Relaxed structures: C2/m CuAl(10-1) on R-3m RbLuS2(0001)

2 cells of CuAl(10-1) on 6 of RbLuS2(0001), with [010] along [11-20]; the film is strained by +4.7% and −2.8% in the plane and −1.0% along its normal. The learned potential PET-MAD placed the film on the substrate, for up to three pairs of terminations. DFT then relaxed up to 6 Å on each side of the interface, with the rest of the substrate held and the rest of the film rigid, and the same atoms of each slab alone.

The interface (40 Al, 40 Cu, 18 Lu, 18 Rb and 36 S atoms), relaxed in r2SCAN+rVV10:
152
Lattice="-1.9743 3.4196 0 -17.7686 -10.2587 0 0 0 50.4" pbc="T T F"
Rb -15.816 -6.852 6.533
Rb -9.893 -3.432 6.533
Rb -3.97 -0.012 6.533
S -17.778 -7.982 8.612
S -13.822 -7.978 8.603
S -11.855 -4.562 8.612
S -7.899 -4.559 8.603
S -5.932 -1.142 8.612
S -1.976 -1.139 8.603
Lu -13.813 -5.695 10.045
Lu -7.89 -2.275 10.045
Lu -1.967 1.144 10.045
Lu -15.818 -9.129 10.066
Lu -9.896 -5.71 10.066
Lu -3.973 -2.29 10.066
S -15.791 -6.835 11.513
S -11.858 -6.844 11.513
S -9.868 -3.415 11.513
S -5.935 -3.424 11.513
S -3.946 0.004 11.513
S -0.012 -0.004 11.513
Rb -17.769 -7.979 13.832
Rb -13.82 -7.979 13.832
Rb -11.846 -4.559 13.832
Rb -7.897 -4.559 13.832
Rb -5.923 -1.14 13.832
Rb -1.974 -1.14 13.832
S -15.794 -9.119 16.19
S -13.82 -5.699 16.19
S -9.871 -5.699 16.19
S -7.897 -2.28 16.19
S -3.949 -2.28 16.19
S -1.974 1.14 16.19
Lu -15.794 -6.839 17.632
Lu -11.846 -6.839 17.632
Lu -9.872 -3.42 17.632
Lu -5.923 -3.42 17.632
Lu -3.949 0 17.632
Lu 0 0 17.632
S -17.769 -7.979 19.074
S -13.82 -7.979 19.074
S -11.846 -4.559 19.074
S -7.897 -4.559 19.074
S -5.923 -1.14 19.074
S -1.974 -1.14 19.074
Rb -15.794 -9.119 21.432
Rb -13.82 -5.699 21.432
Rb -9.872 -5.699 21.432
Rb -7.897 -2.28 21.432
Rb -3.949 -2.28 21.432
Rb -1.974 1.14 21.432
S -17.755 -10.25 23.712
S -3.967 -0.01 23.747
S -15.776 -6.828 23.764
S -11.843 -6.837 23.797
S -9.9 -3.435 23.791
S -5.929 -3.423 23.771
Lu -17.773 -7.981 25.172
Lu -13.808 -7.971 25.248
Lu -7.898 -4.559 25.23
Lu -5.95 -1.155 25.243
Lu -1.958 -1.129 25.163
Lu -11.884 -4.581 25.284
S -1.946 1.157 26.545
S -15.824 -9.135 26.6
S -7.912 -2.288 26.639
S -3.936 -2.271 26.611
S -13.861 -5.722 26.686
S -9.884 -5.706 26.666
Rb -3.8 0.087 28.701
Rb -16.003 -6.958 28.841
Rb -9.89 -3.429 28.842
Al -13.067 -7.542 31.255
Al -4.283 -2.47 31.352
Cu -10.825 -6.246 31.581
Cu -2.011 -1.158 31.624
Al -17.51 -10.106 32.062
Al -8.594 -4.958 32.242
Al -12.833 -5.126 32.368
Al -3.98 -0.015 32.45
Cu -10.722 -3.907 32.517
Cu -1.854 1.213 32.504
Cu -14.93 -6.337 32.633
Cu -17.317 -7.715 32.672
Cu -8.408 -2.572 32.719
Cu -6.066 -1.219 32.714
Al -15.097 -8.713 33.171
Al -6.214 -3.585 33.247
Cu -12.768 -7.369 33.736
Cu -3.876 -2.235 33.79
Al -10.539 -6.081 34.006
Al -1.632 -0.938 34.014
Al -18.66 -8.489 34.651
Al -9.785 -3.365 34.669
Cu -16.222 -7.083 34.835
Cu -7.346 -1.959 34.882
Al -13.909 -5.748 35.166
Al -5.028 -0.621 35.219
Al -16.245 -9.376 35.868
Cu -14.124 -8.154 35.852
Al -7.371 -4.252 35.892
Cu -5.248 -3.03 35.868
Cu -11.828 -6.825 36.028
Cu -2.935 -1.691 36.046
Cu -9.485 -5.47 36.17
Cu -0.588 -0.333 36.166
Al -11.658 -4.447 36.741
Al -2.774 0.683 36.741
Cu -18.181 -8.208 37.097
Cu -9.297 -3.078 37.097
Al -15.861 -6.887 37.333
Al -6.977 -1.758 37.333
Al -13.163 -7.578 38.024
Al -4.278 -2.448 38.024
Cu -10.84 -6.256 38.256
Cu -1.955 -1.127 38.256
Al -17.361 -10.015 38.613
Al -8.476 -4.886 38.613
Cu -10.679 -3.879 39.157
Cu -1.794 1.251 39.157
Cu -17.207 -7.647 39.297
Cu -8.323 -2.518 39.297
Al -12.777 -5.09 39.43
Al -3.893 0.04 39.43
Cu -14.883 -6.302 39.49
Cu -5.998 -1.173 39.49
Al -15.123 -8.723 40.084
Al -6.239 -3.594 40.084
Cu -12.781 -7.371 40.458
Cu -3.897 -2.242 40.458
Al -10.368 -5.98 40.656
Al -1.484 -0.85 40.656
Al -18.484 -8.384 41.291
Al -9.6 -3.255 41.291
Cu -16.267 -7.105 41.544
Cu -7.383 -1.976 41.544
Al -13.909 -5.743 42.09
Al -5.025 -0.614 42.09
Cu -14.079 -8.12 42.635
Cu -11.714 -6.756 42.609
Cu -5.194 -2.99 42.635
Cu -2.83 -1.626 42.609
Cu -9.404 -5.421 42.806
Cu -0.52 -0.292 42.806
Al -16.173 -9.329 42.884
Al -7.289 -4.2 42.884
Al -11.551 -4.381 43.122
Al -2.667 0.748 43.122
Cu -18.142 -8.187 43.692
Cu -9.258 -3.057 43.692
Al -15.873 -6.875 43.964
Al -6.989 -1.746 43.964

The strained slab of C2/m CuAl(10-1) alone (40 Al and 40 Cu atoms), relaxed in r2SCAN+rVV10:
80
Lattice="-1.9743 3.4196 0 -17.7686 -10.2587 0 0 0 25.6" pbc="T T F"
Al -13.146 -7.585 6.447
Al -4.262 -2.455 6.447
Cu -10.86 -6.264 6.708
Cu -1.976 -1.135 6.708
Al -17.493 -10.093 7.233
Al -8.608 -4.964 7.233
Al -12.852 -5.134 7.486
Al -3.968 -0.005 7.486
Cu -10.73 -3.909 7.638
Cu -1.845 1.22 7.638
Cu -17.318 -7.713 7.83
Cu -14.943 -6.342 7.809
Cu -8.433 -2.583 7.83
Cu -6.059 -1.213 7.809
Al -15.111 -8.719 8.341
Al -6.227 -3.589 8.341
Cu -12.763 -7.363 8.887
Cu -3.879 -2.234 8.887
Al -10.52 -6.067 9.122
Al -1.635 -0.937 9.122
Al -18.674 -8.494 9.789
Al -9.79 -3.365 9.789
Cu -16.236 -7.089 9.988
Cu -7.352 -1.959 9.988
Al -13.919 -5.751 10.312
Al -5.034 -0.621 10.312
Al -16.255 -9.378 11.011
Cu -14.134 -8.157 10.982
Al -7.371 -4.249 11.011
Cu -5.25 -3.028 10.982
Cu -11.825 -6.82 11.151
Cu -2.941 -1.691 11.151
Cu -9.483 -5.466 11.293
Cu -0.599 -0.337 11.293
Al -11.661 -4.445 11.862
Al -2.777 0.684 11.862
Cu -18.185 -8.206 12.218
Cu -9.3 -3.077 12.218
Al -15.864 -6.886 12.454
Al -6.98 -1.756 12.454
Al -13.166 -7.576 13.145
Al -4.281 -2.447 13.145
Cu -10.843 -6.254 13.377
Cu -1.958 -1.125 13.377
Al -17.364 -10.013 13.734
Al -8.48 -4.884 13.734
Cu -10.682 -3.877 14.278
Cu -1.798 1.252 14.278
Cu -17.21 -7.646 14.418
Cu -8.326 -2.516 14.418
Cu -14.886 -6.301 14.611
Al -12.78 -5.088 14.55
Cu -6.001 -1.171 14.611
Al -3.896 0.041 14.55
Al -15.126 -8.721 15.204
Al -6.242 -3.592 15.204
Cu -12.784 -7.37 15.579
Cu -3.9 -2.24 15.579
Al -10.372 -5.978 15.777
Al -1.487 -0.849 15.777
Al -18.487 -8.383 16.412
Al -9.603 -3.254 16.412
Cu -16.27 -7.103 16.665
Cu -7.386 -1.974 16.665
Al -13.912 -5.742 17.211
Al -5.028 -0.612 17.211
Cu -11.717 -6.754 17.73
Cu -2.833 -1.625 17.73
Cu -14.082 -8.118 17.756
Cu -5.198 -2.989 17.756
Cu -9.407 -5.42 17.927
Cu -0.523 -0.29 17.927
Al -16.177 -9.328 18.005
Al -7.292 -4.198 18.005
Al -11.554 -4.38 18.243
Al -2.67 0.75 18.243
Cu -18.145 -8.185 18.813
Cu -9.261 -3.056 18.813
Al -15.876 -6.874 19.085
Al -6.992 -1.744 19.085

The interface (40 Al, 40 Cu, 18 Lu, 18 Rb and 36 S atoms), relaxed in r2SCAN+rVV10:
152
Lattice="-1.9743 3.4196 0 -17.7686 -10.2587 0 0 0 51.2" pbc="T T F"
Rb -15.816 -6.852 6.789
Rb -9.893 -3.432 6.789
Rb -3.97 -0.012 6.789
S -17.778 -7.982 8.867
S -13.822 -7.978 8.858
S -11.855 -4.562 8.867
S -7.899 -4.559 8.858
S -5.932 -1.142 8.867
S -1.976 -1.139 8.858
Lu -15.818 -9.129 10.321
Lu -13.813 -5.695 10.301
Lu -9.896 -5.71 10.321
Lu -7.89 -2.275 10.301
Lu -3.973 -2.29 10.321
Lu -1.967 1.144 10.301
S -15.791 -6.835 11.768
S -11.858 -6.844 11.769
S -9.868 -3.415 11.768
S -5.935 -3.424 11.769
S -3.946 0.004 11.768
S -0.012 -0.004 11.769
Rb -17.769 -7.979 14.087
Rb -13.82 -7.979 14.087
Rb -11.846 -4.559 14.087
Rb -7.897 -4.559 14.087
Rb -5.923 -1.14 14.087
Rb -1.974 -1.14 14.087
S -15.794 -9.119 16.445
S -13.82 -5.699 16.445
S -9.871 -5.699 16.445
S -7.897 -2.28 16.445
S -3.949 -2.28 16.445
S -1.974 1.14 16.445
Lu -15.794 -6.839 17.887
Lu -11.846 -6.839 17.887
Lu -9.872 -3.42 17.887
Lu -5.923 -3.42 17.887
Lu -3.949 0 17.887
Lu 0 0 17.887
S -17.769 -7.979 19.329
S -13.82 -7.979 19.329
S -11.846 -4.559 19.329
S -7.897 -4.559 19.329
S -5.923 -1.14 19.329
S -1.974 -1.14 19.329
Rb -15.794 -9.119 21.687
Rb -13.82 -5.699 21.687
Rb -9.872 -5.699 21.687
Rb -7.897 -2.28 21.687
Rb -3.949 -2.28 21.687
Rb -1.974 1.14 21.687
S -11.864 -6.841 23.985
S -9.875 -3.413 23.993
S -5.907 -3.405 24.016
S -3.949 0.001 24.046
S -15.821 -6.854 24.051
S -19.725 -6.832 24.073
Lu -11.874 -4.563 25.429
Lu -7.884 -4.542 25.442
Lu -13.816 -7.975 25.474
Lu -5.944 -1.146 25.498
Lu -1.963 -1.133 25.509
Lu -17.788 -7.995 25.566
S -9.901 -5.697 26.816
S -13.803 -5.685 26.862
S -7.918 -2.283 26.868
S -3.968 -2.284 26.91
S -1.999 1.124 26.943
S -17.744 -5.692 26.962
Rb -9.975 -3.432 28.95
Rb -15.635 -6.776 29.105
Rb -4.037 -0.033 29.118
Cu -17.099 -9.587 31.649
Cu -8.178 -4.447 31.74
Al -10.401 -5.726 32.232
Al -1.53 -0.601 32.219
Al -8.083 -2.108 32.361
Al -17.031 -7.265 32.456
Cu -10.227 -3.346 32.543
Cu -1.372 1.772 32.516
Cu -12.535 -4.676 32.701
Cu -3.653 0.455 32.71
Cu -14.884 -6.027 32.93
Cu -5.976 -0.888 32.922
Al -12.732 -7.066 33.264
Al -3.844 -1.936 33.281
Cu -15.095 -8.428 33.527
Cu -6.206 -3.301 33.508
Al -17.319 -9.713 34.026
Al -8.425 -4.581 34.072
Al -11.18 -3.888 34.68
Al -2.291 1.244 34.676
Cu -13.531 -5.246 34.913
Cu -4.636 -0.112 34.922
Al -15.974 -6.657 35.136
Al -7.084 -1.526 35.116
Cu -13.749 -7.654 35.779
Cu -4.861 -2.523 35.781
Al -11.598 -6.409 35.886
Al -2.709 -1.277 35.892
Cu -16.014 -8.959 35.995
Cu -7.113 -3.821 36.001
Cu -9.5 -5.196 36.188
Cu -0.609 -0.063 36.171
Al -18.152 -7.913 36.683
Al -9.262 -2.781 36.675
Cu -11.663 -4.161 37.072
Cu -2.779 0.968 37.072
Al -13.966 -5.511 37.308
Al -5.082 -0.381 37.308
Al -14.718 -8.193 37.998
Al -5.834 -3.063 37.998
Cu -17.024 -9.544 38.231
Cu -8.14 -4.414 38.231
Al -10.508 -5.776 38.588
Al -1.624 -0.646 38.588
Cu -10.276 -3.373 39.217
Cu -1.392 1.756 39.217
Al -17.077 -7.29 39.339
Cu -12.61 -4.71 39.277
Al -8.192 -2.161 39.339
Cu -3.725 0.419 39.277
Cu -14.97 -6.071 39.5
Cu -6.086 -0.941 39.5
Al -12.706 -7.046 40.004
Al -3.822 -1.916 40.004
Cu -15.197 -8.486 40.397
Cu -6.313 -3.356 40.397
Al -17.485 -9.812 40.678
Al -8.601 -4.682 40.678
Al -11.338 -3.979 41.315
Al -2.454 1.15 41.315
Cu -13.54 -5.249 41.536
Cu -4.656 -0.119 41.536
Al -16.007 -6.675 42.015
Al -7.123 -1.546 42.015
Cu -13.749 -7.649 42.268
Cu -4.865 -2.52 42.268
Cu -16.189 -9.063 42.712
Cu -7.304 -3.933 42.712
Cu -9.608 -5.261 42.82
Cu -0.724 -0.132 42.82
Al -11.725 -6.484 42.891
Al -2.841 -1.354 42.891
Al -18.313 -8.008 43.265
Al -9.429 -2.878 43.265
Cu -11.759 -4.224 43.709
Cu -2.875 0.905 43.709
Al -14.079 -5.566 44.007
Al -5.194 -0.437 44.007
Al -14.704 -8.214 44.458
Al -5.82 -3.084 44.458

The strained slab of C2/m CuAl(10-1) alone (40 Al and 40 Cu atoms), relaxed in r2SCAN+rVV10:
80
Lattice="-1.9743 3.4196 0 -17.7686 -10.2587 0 0 0 25.92" pbc="T T F"
Cu -17.102 -9.581 6.562
Cu -8.218 -4.451 6.563
Al -10.424 -5.725 7.034
Al -1.539 -0.595 7.034
Al -17.011 -7.248 7.286
Al -8.127 -2.119 7.286
Cu -10.258 -3.349 7.405
Cu -1.374 1.78 7.405
Cu -12.531 -4.662 7.596
Cu -3.647 0.468 7.595
Cu -14.884 -6.02 7.83
Cu -6 -0.891 7.831
Al -12.727 -7.055 8.165
Al -3.843 -1.925 8.165
Cu -15.105 -8.428 8.416
Cu -6.221 -3.298 8.416
Al -17.329 -9.711 8.919
Al -8.444 -4.581 8.919
Al -11.174 -3.877 9.563
Al -2.29 1.252 9.563
Cu -13.527 -5.237 9.799
Cu -4.643 -0.107 9.799
Al -15.986 -6.657 10.019
Al -7.102 -1.528 10.019
Cu -13.755 -7.65 10.663
Cu -4.871 -2.521 10.663
Al -11.601 -6.404 10.775
Al -2.716 -1.274 10.775
Cu -16.019 -8.955 10.881
Cu -7.135 -3.826 10.881
Cu -9.502 -5.19 11.063
Cu -0.617 -0.06 11.063
Al -18.16 -7.911 11.57
Al -9.276 -2.781 11.57
Cu -11.67 -4.158 11.956
Cu -2.786 0.972 11.956
Al -13.974 -5.507 12.191
Al -5.089 -0.377 12.191
Al -14.725 -8.189 12.882
Al -5.841 -3.06 12.882
Cu -17.031 -9.54 13.114
Cu -8.147 -4.411 13.114
Al -10.515 -5.772 13.471
Al -1.631 -0.643 13.471
Cu -10.283 -3.37 14.101
Cu -1.399 1.76 14.101
Al -17.084 -7.287 14.223
Cu -12.617 -4.706 14.161
Al -8.199 -2.157 14.223
Cu -3.732 0.423 14.161
Cu -14.977 -6.067 14.384
Cu -6.093 -0.938 14.384
Al -12.713 -7.042 14.888
Al -3.829 -1.913 14.888
Cu -15.204 -8.482 15.281
Cu -6.32 -3.352 15.281
Al -17.492 -9.808 15.562
Al -8.608 -4.678 15.562
Al -11.345 -3.976 16.199
Al -2.461 1.154 16.199
Cu -13.547 -5.245 16.42
Cu -4.663 -0.116 16.42
Al -16.014 -6.672 16.898
Al -7.13 -1.542 16.898
Cu -13.756 -7.646 17.152
Cu -4.872 -2.516 17.152
Cu -16.196 -9.059 17.596
Cu -7.311 -3.929 17.596
Cu -9.615 -5.257 17.704
Cu -0.731 -0.128 17.704
Al -11.732 -6.48 17.775
Al -2.848 -1.351 17.775
Al -18.32 -8.004 18.149
Al -9.436 -2.874 18.149
Cu -11.766 -4.22 18.593
Cu -2.882 0.909 18.593
Al -14.085 -5.563 18.891
Al -5.201 -0.433 18.891
Al -14.711 -8.21 19.342
Al -5.827 -3.08 19.342

The interface (40 Al, 40 Cu, 18 Lu, 18 Rb and 36 S atoms), relaxed in r2SCAN+rVV10:
152
Lattice="-1.9743 3.4196 0 -17.7686 -10.2587 0 0 0 51.2" pbc="T T F"
Rb -15.816 -6.852 6.791
Rb -9.893 -3.432 6.791
Rb -3.97 -0.012 6.791
S -17.778 -7.982 8.87
S -13.822 -7.978 8.86
S -11.855 -4.562 8.87
S -7.899 -4.559 8.86
S -5.932 -1.142 8.87
S -1.976 -1.139 8.86
Lu -15.818 -9.129 10.324
Lu -13.813 -5.695 10.303
Lu -9.896 -5.71 10.324
Lu -7.89 -2.275 10.303
Lu -3.973 -2.29 10.324
Lu -1.967 1.144 10.303
S -15.791 -6.835 11.77
S -11.858 -6.844 11.771
S -9.868 -3.415 11.77
S -5.935 -3.424 11.771
S -3.946 0.004 11.77
S -0.012 -0.004 11.771
Rb -17.769 -7.979 14.089
Rb -13.82 -7.979 14.089
Rb -11.846 -4.559 14.089
Rb -7.897 -4.559 14.089
Rb -5.923 -1.14 14.089
Rb -1.974 -1.14 14.089
S -15.794 -9.119 16.448
S -13.82 -5.699 16.448
S -9.871 -5.699 16.448
S -7.897 -2.28 16.448
S -3.949 -2.28 16.448
S -1.974 1.14 16.448
Lu -15.794 -6.839 17.89
Lu -11.846 -6.839 17.89
Lu -9.872 -3.42 17.89
Lu -5.923 -3.42 17.89
Lu -3.949 0 17.89
Lu 0 0 17.89
S -17.769 -7.979 19.332
S -13.82 -7.979 19.332
S -11.846 -4.559 19.332
S -7.897 -4.559 19.332
S -5.923 -1.14 19.332
S -1.974 -1.14 19.332
Rb -15.794 -9.119 21.69
Rb -13.82 -5.699 21.69
Rb -9.872 -5.699 21.69
Rb -7.897 -2.28 21.69
Rb -3.949 -2.28 21.69
Rb -1.974 1.14 21.69
S -7.888 0 23.938
S -9.897 -3.429 24.005
S -3.915 0.018 24.007
S -17.756 -10.241 24.079
S -15.826 -6.845 24.078
S -11.856 -6.833 24.057
Lu -7.883 -4.547 25.406
Lu -5.92 -1.148 25.374
Lu -13.824 -7.967 25.526
Lu -11.876 -4.562 25.529
Lu -1.953 -1.127 25.503
Lu -17.804 -7.985 25.581
S -7.846 -2.251 26.777
S -5.961 1.104 26.806
S -13.835 -5.695 26.94
S -9.841 -5.662 26.89
S -15.81 -9.107 26.975
S -2.034 1.109 26.966
Rb -9.659 -3.244 28.941
Rb -4.269 -0.224 29.024
Rb -15.831 -6.805 29.195
Al -2.451 1.303 31.675
Al -11.537 -3.942 31.759
Al -17.599 -9.752 32.096
Al -8.83 -4.708 32.198
Cu -15.33 -8.457 32.44
Cu -6.48 -3.35 32.406
Al -13.042 -7.136 32.872
Al -4.157 -2.008 32.946
Al -8.417 -2.189 33.244
Al -17.276 -7.297 33.257
Cu -6.303 -0.967 33.329
Cu -15.176 -6.088 33.356
Cu -3.974 0.381 33.387
Cu -12.932 -4.792 33.501
Cu -10.438 -3.356 33.869
Cu -1.527 1.794 33.861
Al -10.732 -5.802 34.112
Al -1.803 -0.644 34.067
Cu -17.152 -9.507 34.629
Cu -8.271 -4.385 34.647
Al -6.064 -3.108 34.833
Al -14.95 -8.236 34.864
Al -14.221 -5.534 35.51
Al -5.296 -0.382 35.46
Cu -11.885 -4.189 35.743
Cu -2.992 0.947 35.713
Al -18.312 -7.898 36.171
Al -9.432 -2.774 36.175
Cu -9.695 -5.208 36.686
Cu -0.808 -0.075 36.673
Al -11.805 -6.422 36.82
Al -2.915 -1.288 36.806
Cu -16.238 -8.98 36.893
Cu -7.342 -3.845 36.883
Cu -13.904 -7.63 37.002
Cu -5.015 -2.498 36.981
Al -16.089 -6.614 37.571
Al -7.204 -1.485 37.571
Cu -13.727 -5.246 37.927
Cu -4.843 -0.116 37.927
Al -11.407 -3.925 38.163
Al -2.523 1.204 38.163
Al -17.593 -9.745 38.854
Al -8.709 -4.616 38.854
Cu -15.27 -8.423 39.086
Cu -6.386 -3.294 39.086
Al -12.907 -7.053 39.443
Al -4.022 -1.924 39.443
Cu -15.103 -6.043 39.973
Cu -6.218 -0.914 39.973
Cu -12.737 -4.675 40.148
Cu -3.853 0.454 40.148
Al -17.204 -7.255 40.226
Al -8.32 -2.126 40.226
Cu -10.453 -3.355 40.358
Cu -1.569 1.775 40.358
Al -10.71 -5.785 40.981
Al -1.826 -0.655 40.981
Cu -17.154 -9.506 41.207
Cu -8.27 -4.377 41.207
Al -14.8 -8.148 41.482
Al -5.916 -3.019 41.482
Al -14.023 -5.42 42.1
Al -5.139 -0.29 42.1
Cu -11.828 -4.152 42.582
Cu -2.944 0.977 42.582
Al -18.34 -7.912 42.843
Al -9.456 -2.783 42.843
Cu -9.624 -5.16 43.181
Cu -0.739 -0.031 43.181
Cu -16.181 -8.946 43.415
Cu -7.297 -3.816 43.415
Cu -13.862 -7.606 43.631
Cu -4.978 -2.477 43.631
Al -11.708 -6.362 43.771
Al -2.823 -1.233 43.771
Al -16.023 -6.574 43.896
Al -7.139 -1.445 43.896
Cu -13.812 -5.297 44.473
Cu -4.928 -0.168 44.473

The strained slab of C2/m CuAl(10-1) alone (40 Al and 40 Cu atoms), relaxed in r2SCAN+rVV10:
80
Lattice="-1.9743 3.4196 0 -17.7686 -10.2587 0 0 0 25.92" pbc="T T F"
Al -11.414 -3.91 6.541
Al -2.529 1.22 6.545
Al -17.655 -9.792 6.984
Al -8.77 -4.662 6.982
Cu -15.337 -8.453 7.29
Cu -6.453 -3.324 7.289
Al -13.035 -7.124 7.755
Al -4.151 -1.995 7.755
Al -17.288 -7.3 8.097
Al -8.404 -2.171 8.095
Cu -15.176 -6.081 8.22
Cu -6.292 -0.952 8.22
Cu -12.882 -4.756 8.303
Cu -3.999 0.373 8.303
Cu -10.427 -3.339 8.707
Cu -1.542 1.791 8.712
Al -10.699 -5.776 8.948
Al -1.816 -0.647 8.947
Cu -17.158 -9.505 9.49
Cu -8.275 -4.376 9.489
Al -14.944 -8.226 9.711
Al -6.061 -3.097 9.711
Al -14.189 -5.509 10.348
Al -5.305 -0.38 10.348
Cu -11.869 -4.172 10.589
Cu -2.987 0.957 10.589
Al -18.308 -7.889 11.02
Al -9.424 -2.76 11.017
Cu -9.686 -5.194 11.547
Cu -0.802 -0.064 11.546
Cu -16.23 -8.968 11.749
Al -11.793 -6.407 11.674
Cu -7.346 -3.839 11.748
Al -2.91 -1.277 11.674
Cu -13.895 -7.617 11.856
Cu -5.011 -2.488 11.855
Al -16.082 -6.602 12.433
Al -7.198 -1.473 12.433
Cu -13.721 -5.234 12.789
Cu -4.837 -0.104 12.789
Al -11.401 -3.913 13.025
Al -2.517 1.216 13.025
Al -17.587 -9.733 13.716
Al -8.702 -4.604 13.716
Cu -15.264 -8.411 13.948
Cu -6.379 -3.282 13.948
Al -12.901 -7.041 14.305
Al -4.016 -1.912 14.305
Cu -15.096 -6.031 14.835
Cu -6.212 -0.902 14.835
Cu -12.731 -4.663 15.01
Cu -3.847 0.466 15.01
Al -17.198 -7.243 15.088
Al -8.314 -2.114 15.088
Cu -10.447 -3.343 15.221
Cu -1.562 1.787 15.221
Al -10.704 -5.773 15.843
Al -1.819 -0.643 15.843
Cu -17.148 -9.494 16.069
Cu -8.264 -4.365 16.069
Al -14.794 -8.136 16.344
Al -5.91 -3.007 16.344
Al -14.017 -5.408 16.962
Al -5.133 -0.278 16.962
Cu -11.822 -4.14 17.444
Cu -2.937 0.989 17.444
Al -18.334 -7.9 17.705
Al -9.45 -2.771 17.705
Cu -9.617 -5.148 18.043
Cu -0.733 -0.019 18.043
Cu -16.175 -8.934 18.277
Cu -7.291 -3.804 18.277
Cu -13.856 -7.594 18.493
Cu -4.972 -2.465 18.493
Al -11.701 -6.35 18.633
Al -2.817 -1.221 18.633
Al -16.017 -6.562 18.758
Al -7.133 -1.433 18.758
Cu -13.806 -5.285 19.335
Cu -4.922 -0.156 19.335
